Relaxed structures from a DFT study of these cases:
- tetrakis(dimethylamido)hafnium adsorbed on a full inhibitor layer of thiophene (bound by thiophene → C4H4S*; 2.7 per nm²) on bare W(110)
- the reaction Hf(NMe2)4 → C8H23HfN4* + H* (by C-H scission; Hf(NMe2)4 = tetrakis(dimethylamido)hafnium) at a full inhibitor layer of thiophene (bound by thiophene → C4H4S*; 2.7 per nm²) on bare W(110)
- the reaction Hf(NMe2)4 → Hf(NMe2)3* + NMe2* (Hf(NMe2)4 = tetrakis(dimethylamido)hafnium) at a full inhibitor layer of thiophene (bound by thiophene → C4H4S*; 2.7 per nm²) on bare W(110)
- tetrakis(dimethylamido)hafnium adsorbed on a full inhibitor layer of thiophene (bound by thiophene → C4H4S*; 2.7 per nm²), less one molecule per cell, on bare W(110)
- the reaction Hf(NMe2)4 → C8H23HfN4* + H* (by C-H scission; Hf(NMe2)4 = tetrakis(dimethylamido)hafnium) at a full inhibitor layer of thiophene (bound by thiophene → C4H4S*; 2.7 per nm²), less one molecule per cell, on bare W(110)

They can include metastable forms and reference structures, such as a clean host or a free molecule. Learned potentials proposed many of the starting structures, and made any amorphous part.

A slab (C20H36HfN4S3W84), relaxed in r2SCAN+rVV10 with the first 42 atoms held:
148
Lattice="12.9382 0 0 -5.9863 11.47 0 0 0 27.5" pbc="T T F"
W 3.862 0.273 6
W 11.586 0.819 6
W 6.373 1.365 6
W 1.159 1.912 6
W 8.883 2.458 6
W 3.669 3.004 6
W -1.545 3.55 6
W 6.179 4.096 6
W 0.965 4.643 6
W 8.69 5.189 6
W 3.476 5.735 6
W -1.738 6.281 6
W 5.986 6.827 6
W 0.772 7.374 6
W 8.497 7.92 6
W 3.283 8.466 6
W -1.931 9.012 6
W 5.793 9.558 6
W 0.579 10.104 6
W -4.635 10.651 6
W 3.09 11.197 6
W 0 0 8.235
W 7.724 0.546 8.235
W 2.51 1.092 8.235
W 10.235 1.639 8.235
W 5.021 2.185 8.235
W -0.193 2.731 8.235
W 7.531 3.277 8.235
W 2.317 3.823 8.235
W 10.042 4.37 8.235
W 4.828 4.916 8.235
W -0.386 5.462 8.235
W 7.338 6.008 8.235
W 2.124 6.554 8.235
W -3.09 7.101 8.235
W 4.635 7.647 8.235
W -0.579 8.193 8.235
W 7.145 8.739 8.235
W 1.931 9.285 8.235
W -3.283 9.832 8.235
W 4.441 10.378 8.235
W -0.772 10.924 8.235
W 1.162 1.911 10.423
W 5.992 6.826 10.449
W 0.58 10.112 10.448
W 3.851 0.25 10.47
W 11.574 0.804 10.489
W 6.365 1.377 10.483
W 8.886 2.466 10.485
W 3.677 3.005 10.46
W -1.533 3.578 10.471
W 6.182 4.104 10.469
W 0.968 4.636 10.467
W 8.684 5.194 10.477
W 3.48 5.742 10.471
W -1.739 6.282 10.47
W 0.781 7.359 10.483
W 8.501 7.937 10.479
W 3.298 8.496 10.478
W -1.923 9.012 10.484
W 5.787 9.552 10.474
W -4.631 10.654 10.478
W 3.077 11.21 10.478
W 0.079 0.019 12.643
W 5.018 2.214 12.626
W -0.185 2.688 12.644
W 2.285 3.865 12.627
W 4.766 4.9 12.631
W 2.131 6.589 12.641
W 7.767 0.591 12.661
W 2.536 1.157 12.651
W 10.279 1.636 12.661
W 7.474 3.276 12.715
W 10.036 4.324 12.663
W 7.305 5.963 12.663
W -3.08 7.056 12.682
W 4.618 7.597 12.682
W -0.59 8.237 12.657
W 7.108 8.692 12.665
W 1.905 9.291 12.672
W -0.74 10.968 12.695
W -0.339 5.525 12.781
W -3.35 9.798 12.794
W 4.562 10.408 12.789
H 8.138 7.333 13.713
C 0.574 4.096 14.18
C 5.347 9.013 14.246
C -4.17 11.236 14.224
S -1.646 9.466 14.546
S 2.833 10.766 14.513
C 4.106 0.787 14.623
H 7.541 3.689 14.624
H 1.629 4.141 14.608
H 4.558 5.356 14.645
S -1.994 5.757 14.566
C 11.311 2.961 14.652
C 7.313 4.863 14.652
C 3.082 7.961 14.66
H 6.377 9.04 14.697
H -5.197 11.228 14.692
C 2.654 0.777 14.827
C -0.188 3.057 14.828
C 10.325 4.05 14.773
C 2.138 9.092 14.78
C -0.948 11.126 14.802
C 4.53 8.004 14.867
H 4.57 1.707 15.015
H 8.275 5.249 15.021
H 10.899 2.025 15.068
H 2.626 7.044 15.071
H 4.874 3.662 15.228
H 2.243 1.505 15.523
H 0.296 2.332 15.477
C 5.016 4.722 15.475
H 4.98 7.278 15.539
H 9.604 3.953 15.583
H 1.382 9.057 15.56
H -0.184 11.182 15.572
N 6.364 5.08 15.706
H -4.367 8.547 15.986
H 4.385 4.966 16.336
H 8.743 1.803 16.438
H 7.075 2.373 16.489
H 6.995 7.974 16.554
H -2.332 7.568 16.944
C 8.031 8.159 16.863
C 7.973 2.23 17.1
Hf 7.473 5.274 17.43
N 8.636 6.943 17.374
H 8.011 8.956 17.623
N 8.398 3.48 17.697
C -2.929 7.164 17.774
H 7.745 1.473 17.865
H 10.455 3.002 17.892
H -2.457 6.23 18.088
C 9.591 3.317 18.5
H -2.861 7.879 18.608
N 6.009 5.491 18.819
H 6.055 7.59 18.896
H 5.69 3.421 18.987
H 9.863 4.255 18.994
H 4.221 4.404 19.14
H 4.439 6.885 19.077
H 9.449 2.563 19.288
C 5.503 6.75 19.323
C 5.295 4.362 19.379
H 5.594 6.814 20.418
H 5.382 4.329 20.475
